Relaxed structures from a DFT study of a stack of SiO2 on 4H-SiC(11-20)

They can include metastable forms and reference structures, such as a clean host or a free molecule. Learned potentials proposed many of the starting structures, and made any amorphous part.

A periodic cell (C80H4O57Si106), relaxed in r2SCAN:
247
Lattice="10.6618 0 0 0 10.0772 0 0.455 0.5969 26.1351" pbc="T T T"
C 8.103 2.119 0.519
Si 2.804 0.161 0.618
C 2.824 2.083 0.583
C 6.418 9.524 0.612
Si 8.119 0.217 0.71
Si 4.571 5.194 0.716
C 4.552 7.083 0.657
C 10.05 7.227 0.737
Si 6.343 7.629 0.659
Si 1.02 2.639 0.766
Si 6.33 2.729 0.765
C 0.933 4.535 0.775
C 6.337 4.601 0.811
Si 9.921 5.357 0.78
C 1.086 9.519 0.753
Si 1.175 7.674 0.885
Si 9.021 2.735 2.134
Si 0.126 0.177 2.221
Si 5.448 0.155 2.159
Si 3.697 2.674 2.183
C 3.685 4.557 2.237
C 7.27 7.113 2.218
Si 3.719 7.718 2.248
Si 9.046 7.776 2.231
C 3.674 9.622 2.192
C 9.014 9.664 2.225
C 5.462 2.043 2.255
C 0.12 2.061 2.259
C 9.027 4.626 2.264
Si 1.911 5.168 2.285
Si 7.249 5.229 2.304
C 1.982 7.038 2.369
Si 2.801 0.172 3.746
C 2.794 2.064 3.738
C 8.134 2.093 3.718
C 6.357 9.621 3.722
Si 8.128 0.2 3.756
Si 1.012 2.685 3.792
Si 6.351 2.687 3.78
C 1.017 4.566 3.815
C 6.349 4.577 3.81
Si 4.578 5.204 3.78
Si 9.91 5.218 3.803
C 4.611 7.104 3.773
C 9.915 7.12 3.781
Si 1.036 7.724 3.821
Si 6.379 7.737 3.762
C 1.028 9.614 3.762
Si 0.134 0.172 5.308
Si 5.465 0.171 5.284
C 0.129 2.063 5.324
C 5.464 2.064 5.314
Si 3.685 2.688 5.291
Si 9.017 2.698 5.291
C 3.688 4.578 5.316
C 9.019 4.585 5.329
Si 1.913 5.207 5.338
Si 7.243 5.213 5.334
C 1.922 7.103 5.347
C 7.253 7.109 5.308
Si 3.7 7.728 5.308
Si 9.024 7.738 5.315
C 3.689 9.617 5.291
C 9.014 9.63 5.298
Si 2.799 0.171 6.837
Si 8.129 0.177 6.84
C 2.796 2.066 6.834
C 8.127 2.071 6.837
C 4.585 7.105 6.842
Si 6.36 7.732 6.843
C 1.021 9.62 6.85
C 6.352 9.62 6.831
Si 1.018 2.69 6.863
Si 6.35 2.691 6.855
C 1.024 4.579 6.871
C 6.354 4.58 6.866
Si 4.579 5.21 6.854
Si 9.911 5.214 6.861
C 9.914 7.111 6.853
Si 1.029 7.731 6.869
C 5.46 2.067 8.395
C 10.789 2.069 8.406
Si 3.682 2.689 8.377
Si 9.014 2.694 8.386
C 3.691 4.578 8.392
C 9.022 4.582 8.393
Si 1.916 5.21 8.406
Si 7.246 5.212 8.398
C 1.919 7.107 8.401
C 7.25 7.108 8.381
Si 3.696 7.728 8.378
Si 9.025 7.734 8.389
C 3.685 9.617 8.378
C 9.014 9.623 8.381
Si 5.461 10.249 8.378
Si 10.792 10.253 8.392
C 2.789 2.062 9.907
C 8.121 2.069 9.926
Si 6.345 2.691 9.941
C 1.03 4.58 9.947
C 6.36 4.58 9.937
Si 4.584 5.207 9.93
Si 9.917 5.213 9.926
C 4.591 7.101 9.904
C 9.922 7.108 9.924
Si 1.032 7.733 9.935
Si 6.366 7.731 9.917
C 1.013 9.625 9.935
C 6.346 9.621 9.921
Si 2.792 10.246 9.92
Si 8.124 10.251 9.921
Si 1.014 2.693 9.953
Si 3.669 2.683 11.441
C 7.279 7.108 11.447
Si 3.704 7.716 11.434
C 5.445 2.07 11.486
C 10.774 2.084 11.517
Si 9.003 2.695 11.467
C 3.696 4.565 11.466
C 9.034 4.583 11.46
Si 1.93 5.213 11.483
Si 7.257 5.211 11.469
C 1.929 7.108 11.465
Si 9.05 7.739 11.464
C 3.678 9.606 11.46
C 9.007 9.626 11.459
Si 5.443 10.255 11.461
Si 10.783 10.261 11.48
C 2.736 2.038 12.922
C 4.648 7.039 12.907
C 8.085 2.051 13
Si 6.331 2.691 13.045
C 6.378 4.574 13.025
Si 4.597 5.162 13.012
Si 9.95 5.234 12.977
C 9.953 7.117 13.009
Si 1.073 7.747 13.018
Si 6.383 7.742 12.96
C 0.998 9.623 13.017
C 6.305 9.633 12.995
Si 2.765 10.236 12.997
Si 8.084 10.231 12.993
Si 1.018 2.728 13.07
C 1.081 4.625 13.056
Si 3.567 2.596 14.448
Si 8.973 2.734 14.449
Si 3.856 7.683 14.407
C 9.036 4.614 14.486
Si 7.285 5.303 14.505
C 2.074 7.209 14.54
C 7.261 7.163 14.508
Si 9.02 7.706 14.536
C 3.72 9.524 14.489
C 8.987 9.561 14.475
Si 10.697 10.221 14.521
C 5.356 2.042 14.574
C 10.718 2.039 14.595
C 3.724 4.501 14.598
Si 1.991 5.329 14.608
Si 5.448 10.224 14.59
H 8.495 9.939 15.379
H 2.867 2.082 15.641
O 4.757 7.263 15.743
O 0.959 5.057 15.836
O 3.059 9.479 15.817
O 6.199 9.466 15.846
O 5.468 2.696 15.889
O 6.434 5.009 15.869
Si 10.013 5.316 15.925
O 9.7 6.927 15.861
O 0.559 9.469 15.874
O 8.444 2.342 15.97
O 0.333 2.432 16.005
Si 4.986 4.288 16
Si 6.294 7.819 15.981
Si 1.782 8.408 15.97
Si 9.676 2.805 16.952
O 9.596 4.426 17.229
O 4.353 4.62 17.436
O 6.94 7.48 17.436
O 1.656 7.602 17.354
O 9.669 2.062 18.351
Si 7.167 8.118 18.923
Si 4.553 4.278 18.995
Si 1.732 7.788 18.954
O 8.611 8.868 18.976
O 5.86 9.055 19.148
O 3.311 8.031 19.219
O 3.995 2.812 19.289
O 6.121 4.315 19.36
O 0.634 8.916 19.359
O 3.713 10.428 19.622
O 1.4 6.468 19.841
Si 9.311 2.106 19.923
O 3.753 5.321 19.908
Si 4.41 9.019 19.857
Si 9.837 9.203 20.006
Si 3.299 1.741 20.246
O 1.706 1.986 20.249
O 7.759 2.441 20.167
O 7.197 7.079 20.154
O 9.688 0.655 20.476
O 10.166 3.203 20.74
Si 6.873 3.691 20.654
Si 2.466 5.701 20.803
Si 0.991 2.973 21.311
O 7.743 4.858 21.334
O 1.75 4.394 21.407
O 9.726 8.389 21.389
O 4.601 8.642 21.416
Si 7.177 6.343 21.595
O 3.714 1.78 21.805
O 5.799 3.248 21.753
O 3.017 6.611 22.03
O 5.657 6.348 22.168
Si 4.413 7.363 22.388
Si 4.998 2.205 22.669
O 8.111 6.994 22.743
O 1.013 2.292 22.791
Si 8.99 8.347 22.82
O 5.903 0.922 22.981
O 7.994 9.576 23.129
Si 7.194 0.661 23.919
O 8.079 2.026 23.925
O 4.418 7.891 23.911
O 4.537 2.897 24.042
O 10.043 3.774 24.047
O 10.136 8.277 23.967
Si 0.859 3.13 24.164
O 2.225 4.019 24.34
O 7.593 4.562 24.433
Si 8.645 3.304 24.743
Si 3.64 3.668 25.122
Si 3.965 8.352 25.379
Si 10.305 8.981 25.404
O 6.477 10.472 25.378
O 4.319 5.097 25.53
Si 7.768 5.797 25.501
O 7.45 7.421 25.463
O 0.971 9.956 25.525
O 3.874 9.992 25.479
O 9.151 10.116 25.524
O 0.76 2.451 25.636
H 6.015 2.885 25.738
O 9.378 5.654 25.678
O 2.476 7.745 25.702
H 1.915 5.529 26.04

A periodic cell (C80H4O57Si106), relaxed in HSE06:
247
Lattice="10.6618 0 0 0 10.0772 0 0.455 0.5969 26.1351" pbc="T T T"
C 8.104 2.113 0.543
Si 2.8 0.15 0.633
C 2.826 2.074 0.596
C 6.415 9.518 0.621
Si 8.117 0.209 0.731
Si 4.572 5.187 0.737
C 4.55 7.075 0.668
Si 6.342 7.619 0.676
Si 1.024 2.634 0.779
Si 6.331 2.725 0.785
C 0.935 4.529 0.794
C 6.336 4.594 0.838
Si 9.922 5.351 0.805
C 10.05 7.22 0.753
C 1.078 9.512 0.76
Si 1.175 7.668 0.903
Si 9.021 2.727 2.15
Si 5.449 0.146 2.169
Si 0.127 0.169 2.233
Si 3.697 2.664 2.194
C 7.272 7.106 2.232
Si 9.047 7.77 2.245
C 3.674 9.614 2.204
C 9.015 9.656 2.241
C 5.461 2.034 2.268
C 0.119 2.053 2.27
C 3.684 4.549 2.253
C 9.028 4.618 2.283
Si 1.912 5.159 2.3
Si 7.251 5.223 2.324
Si 3.72 7.71 2.258
C 1.985 7.029 2.383
C 2.793 2.057 3.746
C 8.133 2.086 3.728
C 6.357 9.614 3.731
Si 2.801 0.165 3.754
Si 8.127 0.193 3.767
Si 1.012 2.677 3.801
Si 6.351 2.679 3.79
C 1.017 4.559 3.827
C 6.349 4.57 3.824
Si 4.579 5.197 3.79
Si 9.912 5.212 3.816
C 4.614 7.097 3.781
C 9.917 7.113 3.791
Si 1.037 7.718 3.831
Si 6.381 7.73 3.772
C 1.028 9.607 3.77
Si 0.133 0.166 5.312
Si 5.464 0.165 5.288
C 0.127 2.057 5.33
C 5.463 2.058 5.32
Si 3.685 2.681 5.296
Si 9.017 2.692 5.297
C 3.688 4.572 5.323
C 9.02 4.579 5.337
Si 1.915 5.201 5.345
Si 7.244 5.207 5.342
C 7.256 7.103 5.314
Si 3.701 7.722 5.312
Si 9.026 7.732 5.321
C 3.689 9.611 5.295
C 9.014 9.623 5.304
C 1.925 7.097 5.353
Si 2.799 0.166 6.837
Si 8.128 0.172 6.842
C 2.795 2.06 6.834
C 8.126 2.065 6.839
C 4.588 7.099 6.843
Si 6.361 7.726 6.845
C 6.352 9.615 6.832
Si 1.018 2.685 6.865
Si 6.349 2.685 6.857
C 1.024 4.573 6.875
C 6.354 4.574 6.87
Si 4.581 5.204 6.857
Si 9.912 5.209 6.865
C 9.917 7.105 6.855
Si 1.031 7.726 6.871
C 1.022 9.614 6.851
C 5.458 2.062 8.393
C 10.788 2.064 8.405
Si 3.681 2.684 8.374
Si 9.013 2.689 8.384
C 3.691 4.573 8.39
C 9.022 4.577 8.392
Si 1.917 5.206 8.405
Si 7.248 5.208 8.397
C 1.922 7.102 8.4
C 7.253 7.103 8.38
Si 3.697 7.724 8.375
Si 9.027 7.729 8.387
C 3.686 9.612 8.375
C 9.015 9.618 8.379
Si 5.461 10.245 8.375
Si 10.791 10.248 8.389
C 2.787 2.057 9.9
C 8.119 2.065 9.921
Si 1.013 2.689 9.948
Si 6.344 2.687 9.935
C 1.03 4.576 9.942
C 6.361 4.576 9.933
Si 4.586 5.204 9.924
Si 9.918 5.209 9.921
C 4.594 7.097 9.897
C 9.925 7.104 9.918
Si 1.034 7.73 9.93
Si 6.368 7.727 9.912
C 1.014 9.621 9.928
C 6.347 9.617 9.914
Si 2.791 10.242 9.913
Si 8.123 10.247 9.914
Si 3.668 2.68 11.43
C 7.283 7.105 11.437
Si 3.706 7.713 11.424
C 3.679 9.603 11.45
C 9.008 9.623 11.447
Si 5.442 10.252 11.448
C 5.444 2.067 11.475
C 10.772 2.081 11.508
Si 9.002 2.692 11.458
C 3.697 4.562 11.457
C 9.035 4.58 11.451
Si 1.931 5.21 11.474
Si 7.258 5.208 11.461
C 1.932 7.104 11.456
Si 9.052 7.736 11.454
Si 10.782 10.259 11.469
C 2.733 2.035 12.906
C 4.652 7.037 12.893
Si 6.385 7.741 12.947
C 8.083 2.048 12.988
Si 6.329 2.688 13.03
C 1.082 4.623 13.044
C 6.379 4.571 13.013
Si 4.599 5.16 12.999
Si 9.951 5.233 12.962
C 9.957 7.115 12.995
Si 1.076 7.746 13.006
C 0.999 9.622 13.001
C 6.305 9.631 12.979
Si 2.765 10.233 12.982
Si 8.084 10.228 12.978
Si 1.016 2.725 13.057
Si 3.569 2.598 14.426
Si 8.977 2.734 14.433
Si 3.861 7.686 14.389
C 9.036 4.614 14.468
Si 7.285 5.305 14.488
C 2.079 7.211 14.525
C 7.262 7.164 14.493
Si 9.022 7.704 14.516
C 3.714 9.527 14.478
C 8.988 9.56 14.457
Si 10.696 10.221 14.501
C 5.356 2.045 14.556
C 10.721 2.042 14.585
C 3.725 4.5 14.581
Si 1.994 5.331 14.589
Si 5.444 10.225 14.567
H 8.494 9.936 15.36
H 2.877 2.087 15.625
O 4.761 7.273 15.724
O 6.43 5.013 15.848
O 0.961 5.065 15.815
O 9.7 6.926 15.839
O 0.561 9.468 15.849
O 3.058 9.484 15.785
O 6.2 9.472 15.819
O 5.476 2.695 15.851
Si 10.018 5.32 15.9
O 8.457 2.347 15.956
O 0.335 2.441 15.972
Si 4.99 4.281 15.979
Si 6.295 7.828 15.963
Si 1.785 8.415 15.951
Si 9.689 2.818 16.929
O 9.605 4.435 17.204
O 1.664 7.629 17.345
O 4.362 4.598 17.418
O 6.934 7.504 17.422
O 9.692 2.088 18.333
Si 1.715 7.807 18.946
Si 7.153 8.125 18.915
Si 4.543 4.286 18.983
O 8.591 8.878 18.983
O 3.285 8.061 19.235
O 5.842 9.048 19.153
O 3.984 2.828 19.298
O 0.607 8.921 19.344
O 6.103 4.33 19.37
O 3.726 10.451 19.627
O 1.387 6.484 19.829
Si 9.32 2.132 19.9
O 3.73 5.34 19.868
Si 4.397 9.034 19.866
Si 9.82 9.221 20.002
O 7.772 2.48 20.133
O 7.191 7.079 20.136
Si 3.305 1.755 20.261
O 1.714 1.992 20.273
O 9.677 0.677 20.448
Si 6.874 3.707 20.649
O 10.175 3.215 20.731
Si 2.459 5.718 20.78
Si 0.993 2.992 21.315
O 7.731 4.878 21.334
O 1.75 4.413 21.392
O 9.727 8.435 21.401
O 4.583 8.662 21.425
Si 7.171 6.364 21.585
O 3.732 1.792 21.814
O 5.824 3.237 21.758
O 3.017 6.619 22.009
O 5.655 6.38 22.162
Si 4.401 7.377 22.388
Si 5.011 2.216 22.682
O 8.109 7.021 22.723
O 1.013 2.327 22.798
Si 8.989 8.367 22.827
O 5.909 0.936 23.016
O 7.994 9.588 23.155
O 4.39 7.886 23.917
Si 7.199 0.669 23.95
O 8.088 2.026 23.963
O 4.539 2.916 24.046
O 10.129 8.283 23.98
O 10.044 3.775 24.079
Si 0.862 3.141 24.182
O 2.227 4.024 24.366
O 7.597 4.557 24.466
Si 8.651 3.304 24.779
Si 3.643 3.666 25.14
Si 3.957 8.344 25.391
Si 10.302 8.975 25.422
O 6.485 10.472 25.406
Si 7.771 5.787 25.534
O 7.448 7.405 25.487
O 3.87 9.98 25.498
O 9.149 10.107 25.548
O 0.769 2.45 25.647
O 4.321 5.09 25.555
O 0.965 9.95 25.554
O 9.378 5.643 25.708
O 2.471 7.74 25.721
H 6.015 2.888 25.753
H 1.914 5.526 26.058
